Relaxed structures from a DFT study of monolayer MoSe2 on a polar monolayer of CuBiP2Se6; 2×2 on 1×1 cells, the polar layer strained to fit

They can include metastable forms, forms that only their symmetry keeps from distorting, and reference structures, such as a clean host or a free molecule. Many lattices were held, and may come from another functional.

A free-standing sheet (1 Mo and 2 Se atoms), relaxed in r2SCAN+rVV10 with the lattice free:
3
Lattice="2.8598 -1.6511 0 2.8598 1.6511 0 0 0 18" pbc="T T F"
Se 0 0 7.339
Mo 1.907 0 9
Se 0 0 10.661

A free-standing sheet (1 Mo and 2 Se atoms), relaxed in rev-vdW-DF2 with the lattice free:
3
Lattice="2.8525 -1.6469 0 2.8525 1.6469 0 0 0 18" pbc="T T F"
Se 0 0 7.322
Mo 1.902 0 9
Se 0 0 10.678

A free-standing sheet (1 Bi, 1 Cu, 2 P and 6 Se atoms), relaxed in rev-vdW-DF2:
10
Lattice="5.7051 -3.2938 0 5.7051 3.2938 0 0 0 18" pbc="T T F"
Se 5.364 -1.187 7.208
Se 1.995 -0.758 7.208
Se 4.051 1.945 7.208
P 0 0 7.768
Bi 7.607 0 8.665
P 0 0 10.054
Cu 3.803 0 10.303
Se 7.492 -2.139 10.791
Se 9.517 0.971 10.791
Se 5.811 1.169 10.791

A free-standing sheet (1 Bi, 1 Cu, 4 Mo, 2 P and 14 Se atoms), loosely relaxed in rev-vdW-DF2:
22
Lattice="5.7051 -3.2938 0 5.7051 3.2938 0 0 0 25" pbc="T T F"
Se 5.961 -1.363 7.337
Se 9.61 -0.744 7.337
Se 7.249 2.107 7.337
P 7.607 0 7.888
Bi 3.803 0 8.77
P 7.607 0 10.178
Cu 0 0 10.479
Se 3.681 -2.117 10.916
Se 5.698 0.953 10.916
Se 2.031 1.164 10.916
Se 6.646 -1.642 14.322
Se 3.803 0 14.314
Se 9.509 -0.011 14.322
Se 6.665 1.653 14.322
Mo 2.858 -1.649 15.999
Mo 0 0 16.002
Mo 5.704 0.006 15.999
Mo 2.848 1.643 15.999
Se 6.652 -1.644 17.678
Se 3.803 0 17.677
Se 9.508 -0.005 17.678
Se 6.661 1.649 17.678

A free-standing sheet (1 Bi, 1 Cu, 4 Mo, 2 P and 14 Se atoms), loosely relaxed in rev-vdW-DF2:
22
Lattice="5.7051 -3.2938 0 5.7051 3.2938 0 0 0 25" pbc="T T F"
Se 5.949 -1.351 7.372
Se 9.606 -0.76 7.372
Se 7.266 2.111 7.372
P 7.607 0 7.921
Bi 3.803 0 8.833
P 7.607 0 10.202
Cu 0 0 10.524
Se 7.721 -2.115 10.97
Se 5.719 0.959 10.97
Se 9.381 1.156 10.97
Se 4.766 -1.643 14.286
Se 1.9 -0.012 14.286
Se 7.607 0 14.28
Se 4.745 1.655 14.286
Mo 6.663 -1.649 15.963
Mo 3.803 0 15.962
Mo 9.507 0.007 15.963
Mo 6.651 1.642 15.963
Se 4.759 -1.644 17.641
Se 1.902 -0.006 17.641
Se 7.607 0 17.643
Se 4.749 1.649 17.641

A free-standing sheet (1 Bi, 1 Cu, 4 Mo, 2 P and 14 Se atoms), loosely relaxed in rev-vdW-DF2:
22
Lattice="5.7051 -3.2938 0 5.7051 3.2938 0 0 0 25" pbc="T T F"
Se 5.954 -1.352 7.256
Se 9.604 -0.756 7.256
Se 7.263 2.107 7.256
P 7.607 0 7.815
Bi 3.803 0 8.705
P 7.607 0 10.106
Cu 0 0 10.365
Se 7.715 -2.129 10.84
Se 5.709 0.971 10.84
Se 9.396 1.158 10.84
Se 2.845 -1.642 14.394
Se 0 0 14.381
Se 5.705 -0.009 14.394
Se 2.86 1.651 14.394
Mo 4.751 -1.65 16.07
Mo 1.901 0.005 16.07
Mo 7.607 0 16.072
Mo 4.759 1.645 16.07
Se 2.85 -1.644 17.749
Se 0 0 17.748
Se 5.704 -0.004 17.749
Se 2.856 1.648 17.749

A free-standing sheet (1 Bi, 1 Cu, 4 Mo, 2 P and 14 Se atoms), loosely relaxed in rev-vdW-DF2:
22
Lattice="5.7051 -3.2938 0 5.7051 3.2938 0 0 0 25" pbc="T T F"
Se 5.953 -1.351 7.26
Se 9.604 -0.757 7.26
Se 7.264 2.108 7.26
P 7.607 0 7.818
Bi 3.803 0 8.709
P 7.607 0 10.108
Cu 0 0 10.377
Se 7.715 -2.127 10.845
Se 5.711 0.97 10.845
Se 9.395 1.157 10.845
Se 2.845 -1.642 14.39
Se 0 0 14.378
Se 5.705 -0.009 14.39
Se 2.861 1.651 14.39
Mo 6.66 -1.65 16.066
Mo 3.803 0 16.07
Mo 9.509 0.005 16.066
Mo 6.651 1.645 16.066
Se 8.56 -1.644 17.745
Se 0 0 17.744
Se 5.706 -0.004 17.745
Se 8.554 1.648 17.745

A free-standing sheet (1 Bi, 1 Cu, 4 Mo, 2 P and 14 Se atoms), loosely relaxed in rev-vdW-DF2:
22
Lattice="5.7051 -3.2938 0 5.7051 3.2938 0 0 0 25" pbc="T T F"
Se 5.961 -1.362 7.33
Se 9.609 -0.744 7.33
Se 7.25 2.106 7.33
P 7.607 0 7.882
Bi 3.803 0 8.763
P 7.607 0 10.174
Cu 0 0 10.459
Se 3.684 -2.118 10.907
Se 5.697 0.955 10.907
Se 2.029 1.162 10.907
Se 6.645 -1.643 14.329
Se 3.803 0 14.321
Se 9.511 -0.011 14.329
Se 6.665 1.654 14.329
Mo 4.748 -1.649 16.007
Mo 1.903 0.006 16.007
Mo 7.607 0 16.006
Mo 4.759 1.642 16.007
Se 6.652 -1.644 17.685
Se 3.803 0 17.686
Se 9.508 -0.005 17.685
Se 6.661 1.649 17.685

A free-standing sheet (1 Bi, 1 Cu, 4 Mo, 2 P and 14 Se atoms), relaxed in r2SCAN+rVV10:
22
Lattice="5.7196 -3.3022 0 5.7196 3.3022 0 0 0 25" pbc="T T F"
Se 5.956 -1.276 7.36
Se 9.566 -0.809 7.36
Se 7.357 2.084 7.36
P 7.626 0 7.939
Bi 3.813 0 8.847
P 7.626 0 10.2
Cu 0 0 10.508
Se 7.702 -2.097 10.935
Se 5.772 0.983 10.935
Se 9.404 1.114 10.935
Se 4.776 -1.646 14.321
Se 1.906 -0.011 14.321
Se 7.626 0 14.316
Se 4.757 1.657 14.321
Mo 8.574 -1.653 15.98
Mo 0 0 15.982
Mo 5.721 0.006 15.98
Mo 8.584 1.647 15.98
Se 4.77 -1.648 17.641
Se 1.907 -0.005 17.641
Se 7.626 0 17.641
Se 4.762 1.653 17.641

A free-standing sheet (1 Bi, 1 Cu, 4 Mo, 2 P and 14 Se atoms), loosely relaxed in rev-vdW-DF2:
22
Lattice="5.7051 -3.2938 0 5.7051 3.2938 0 0 0 25" pbc="T T F"
Se 3.913 -2.131 7.35
Se 1.903 0.971 7.35
Se 5.594 1.161 7.35
Cu 7.607 0 7.845
P 3.803 0 8.074
Bi 0 0 9.489
P 3.803 0 10.358
Se 9.16 -1.194 10.939
Se 5.796 -0.748 10.939
Se 7.864 1.942 10.939
Se 6.666 -1.653 14.307
Se 3.803 0 14.303
Se 9.508 0.011 14.307
Se 6.646 1.641 14.307
Mo 2.848 -1.643 15.985
Mo 0 0 15.986
Mo 5.704 -0.006 15.985
Mo 2.858 1.649 15.985
Se 6.66 -1.649 17.663
Se 3.803 0 17.664
Se 9.508 0.005 17.663
Se 6.652 1.644 17.663

A free-standing sheet (1 Bi, 1 Cu, 4 Mo, 2 P and 14 Se atoms), loosely relaxed in rev-vdW-DF2:
22
Lattice="5.7051 -3.2938 0 5.7051 3.2938 0 0 0 25" pbc="T T F"
Se 3.915 -2.129 7.331
Se 1.904 0.968 7.331
Se 5.591 1.161 7.331
Cu 7.607 0 7.818
P 3.803 0 8.063
Bi 0 0 9.465
P 3.803 0 10.355
Se 9.13 -1.182 10.893
Se 5.822 -0.728 10.893
Se 7.869 1.91 10.893
Se 4.744 -1.656 14.325
Se 1.898 0.013 14.325
Se 7.607 0 14.32
Se 4.767 1.643 14.325
Mo 6.65 -1.643 16.004
Mo 3.803 0 16.001
Mo 9.508 -0.007 16.004
Mo 6.662 1.65 16.004
Se 4.749 -1.649 17.681
Se 1.902 0.006 17.681
Se 7.607 0 17.682
Se 4.759 1.643 17.681

A free-standing sheet (1 Bi, 1 Cu, 4 Mo, 2 P and 14 Se atoms), loosely relaxed in rev-vdW-DF2:
22
Lattice="5.7051 -3.2938 0 5.7051 3.2938 0 0 0 25" pbc="T T F"
Se 3.906 -2.125 7.249
Se 1.912 0.973 7.249
Se 5.592 1.152 7.249
Cu 7.607 0 7.748
P 3.803 0 7.989
Bi 0 0 9.369
P 3.803 0 10.282
Se 9.178 -1.182 10.844
Se 5.798 -0.77 10.844
Se 7.844 1.952 10.844
Se 2.859 -1.651 14.401
Se 0 0 14.386
Se 5.706 0.008 14.401
Se 2.845 1.643 14.401
Mo 4.759 -1.646 16.076
Mo 1.9 -0.005 16.076
Mo 7.607 0 16.081
Mo 4.751 1.651 16.076
Se 2.856 -1.647 17.755
Se 0 0 17.755
Se 5.704 0.004 17.755
Se 2.85 1.644 17.755

A free-standing sheet (1 Bi, 1 Cu, 4 Mo, 2 P and 14 Se atoms), loosely relaxed in rev-vdW-DF2:
22
Lattice="5.7051 -3.2938 0 5.7051 3.2938 0 0 0 25" pbc="T T F"
Se 3.917 -2.13 7.341
Se 1.902 0.967 7.341
Se 5.592 1.163 7.341
Cu 7.607 0 7.826
P 3.803 0 8.071
Bi 0 0 9.48
P 3.803 0 10.36
Se 9.125 -1.185 10.902
Se 5.822 -0.723 10.902
Se 7.873 1.907 10.902
Se 4.744 -1.655 14.317
Se 1.9 0.013 14.317
Se 7.607 0 14.311
Se 4.767 1.642 14.317
Mo 2.846 -1.643 15.994
Mo 0 0 16
Mo 5.705 -0.007 15.994
Mo 2.859 1.65 15.994
Se 4.748 -1.649 17.674
Se 1.903 0.006 17.674
Se 7.607 0 17.672
Se 4.759 1.643 17.674

A free-standing sheet (1 Bi, 1 Cu, 4 Mo, 2 P and 14 Se atoms), loosely relaxed in rev-vdW-DF2:
22
Lattice="5.7051 -3.2938 0 5.7051 3.2938 0 0 0 25" pbc="T T F"
Se 3.907 -2.124 7.241
Se 1.912 0.973 7.241
Se 5.592 1.152 7.241
Cu 7.607 0 7.737
P 3.803 0 7.981
Bi 0 0 9.36
P 3.803 0 10.274
Se 9.176 -1.181 10.832
Se 5.8 -0.768 10.832
Se 7.845 1.949 10.832
Se 8.55 -1.65 14.409
Se 0 0 14.395
Se 5.706 0.008 14.409
Se 8.564 1.642 14.409
Mo 6.651 -1.646 16.085
Mo 3.803 0 16.086
Mo 9.51 -0.004 16.085
Mo 6.659 1.651 16.085
Se 2.855 -1.649 17.763
Se 0 0 17.763
Se 5.706 0.004 17.763
Se 2.849 1.646 17.763

A free-standing sheet (1 Bi, 1 Cu, 4 Mo, 2 P and 14 Se atoms), relaxed in r2SCAN+rVV10:
22
Lattice="5.7196 -3.3022 0 5.7196 3.3022 0 0 0 25" pbc="T T F"
Se 3.876 -2.108 7.344
Se 1.956 1 7.344
Se 5.607 1.108 7.344
Cu 7.626 0 7.861
P 3.813 0 8.048
Bi 0 0 9.423
P 3.813 0 10.31
Se 9.263 -1.225 10.912
Se 5.747 -0.805 10.912
Se 7.868 2.03 10.912
Se 6.683 -1.658 14.342
Se 3.813 0 14.338
Se 9.534 0.012 14.342
Se 6.662 1.646 14.342
Mo 4.771 -1.647 16.002
Mo 1.908 -0.006 16.002
Mo 7.626 0 16.002
Mo 4.76 1.653 16.002
Se 6.677 -1.653 17.663
Se 3.813 0 17.664
Se 9.532 0.005 17.663
Se 6.669 1.648 17.663

A free-standing sheet (1 Bi, 1 Cu, 4 Mo, 2 P and 14 Se atoms), relaxed in rev-vdW-DF2:
22
Lattice="5.7051 -3.2938 0 5.7051 3.2938 0 0 0 25" pbc="T T F"
Se 5.949 -1.35 7.378
Se 9.605 -0.761 7.378
Se 7.266 2.111 7.378
P 7.607 0 7.927
Bi 3.803 0 8.84
P 7.607 0 10.209
Cu 0 0 10.554
Se 7.724 -2.115 10.98
Se 5.717 0.956 10.98
Se 9.38 1.159 10.98
Se 4.766 -1.64 14.278
Se 1.902 -0.013 14.278
Se 7.607 0 14.27
Se 4.743 1.653 14.278
Mo 8.551 -1.649 15.955
Mo 0 0 15.956
Mo 5.707 0.007 15.955
Mo 8.563 1.642 15.955
Se 4.759 -1.643 17.633
Se 1.902 -0.006 17.633
Se 7.607 0 17.634
Se 4.749 1.649 17.633

A free-standing sheet (1 Bi, 1 Cu, 4 Mo, 2 P and 14 Se atoms), relaxed in rev-vdW-DF2:
22
Lattice="5.7051 -3.2938 0 5.7051 3.2938 0 0 0 25" pbc="T T F"
Se 3.911 -2.13 7.353
Se 1.905 0.972 7.353
Se 5.594 1.158 7.353
Cu 7.607 0 7.852
P 3.803 0 8.078
Bi 0 0 9.488
P 3.803 0 10.363
Se 9.168 -1.193 10.948
Se 5.793 -0.756 10.948
Se 7.859 1.949 10.948
Se 6.666 -1.655 14.303
Se 3.803 0 14.299
Se 9.511 0.013 14.303
Se 6.644 1.642 14.303
Mo 4.76 -1.642 15.982
Mo 1.903 -0.007 15.982
Mo 7.607 0 15.98
Mo 4.748 1.649 15.982
Se 6.661 -1.649 17.659
Se 3.803 0 17.661
Se 9.508 0.006 17.659
Se 6.651 1.644 17.659

A free-standing sheet (1 Mo and 2 Se atoms), relaxed in optB86b-vdW with the lattice free:
3
Lattice="2.8502 -1.6456 0 2.8502 1.6456 0 0 0 18" pbc="T T F"
Se 0 0 7.321
Mo 1.9 0 9
Se 0 0 10.679

A free-standing sheet (1 Bi, 1 Cu, 2 P and 6 Se atoms), relaxed in optB86b-vdW:
10
Lattice="5.7004 -3.2911 0 5.7004 3.2911 0 0 0 18" pbc="T T F"
Se 5.358 -1.183 7.213
Se 1.997 -0.757 7.213
Se 4.046 1.94 7.213
P 0 0 7.769
Bi 7.6 0 8.671
P 0 0 10.051
Cu 3.8 0 10.261
Se 7.49 -2.142 10.787
Se 9.51 0.975 10.787
Se 5.801 1.166 10.787

A free-standing sheet (1 Bi, 1 Cu, 4 Mo, 2 P and 14 Se atoms), relaxed in optB86b-vdW:
22
Lattice="5.7004 -3.2911 0 5.7004 3.2911 0 0 0 25" pbc="T T F"
Se 5.943 -1.352 7.377
Se 9.6 -0.759 7.377
Se 7.258 2.111 7.377
P 7.6 0 7.923
Bi 3.8 0 8.84
P 7.6 0 10.203
Cu 0 0 10.516
Se 7.714 -2.115 10.971
Se 5.712 0.959 10.971
Se 9.375 1.156 10.971
Se 4.762 -1.639 14.275
Se 1.9 -0.013 14.275
Se 7.6 0 14.268
Se 4.739 1.652 14.275
Mo 8.544 -1.648 15.953
Mo 0 0 15.955
Mo 5.702 0.007 15.953
Mo 8.556 1.641 15.953
Se 4.755 -1.642 17.632
Se 1.901 -0.006 17.632
Se 7.6 0 17.632
Se 4.745 1.648 17.632

A free-standing sheet (1 Bi, 1 Cu, 4 Mo, 2 P and 14 Se atoms), relaxed in optB86b-vdW:
22
Lattice="5.7004 -3.2911 0 5.7004 3.2911 0 0 0 25" pbc="T T F"
Se 3.903 -2.13 7.353
Se 1.905 0.976 7.353
Se 5.593 1.154 7.353
Cu 7.6 0 7.887
P 3.8 0 8.077
Bi 0 0 9.478
P 3.8 0 10.359
Se 9.159 -1.189 10.939
Se 5.791 -0.755 10.939
Se 7.852 1.944 10.939
Se 6.66 -1.654 14.302
Se 3.8 0 14.297
Se 9.503 0.013 14.302
Se 6.638 1.641 14.302
Mo 4.756 -1.641 15.981
Mo 1.901 -0.007 15.981
Mo 7.6 0 15.979
Mo 4.744 1.648 15.981
Se 6.655 -1.648 17.659
Se 3.8 0 17.66
Se 9.5 0.006 17.659
Se 6.646 1.642 17.659
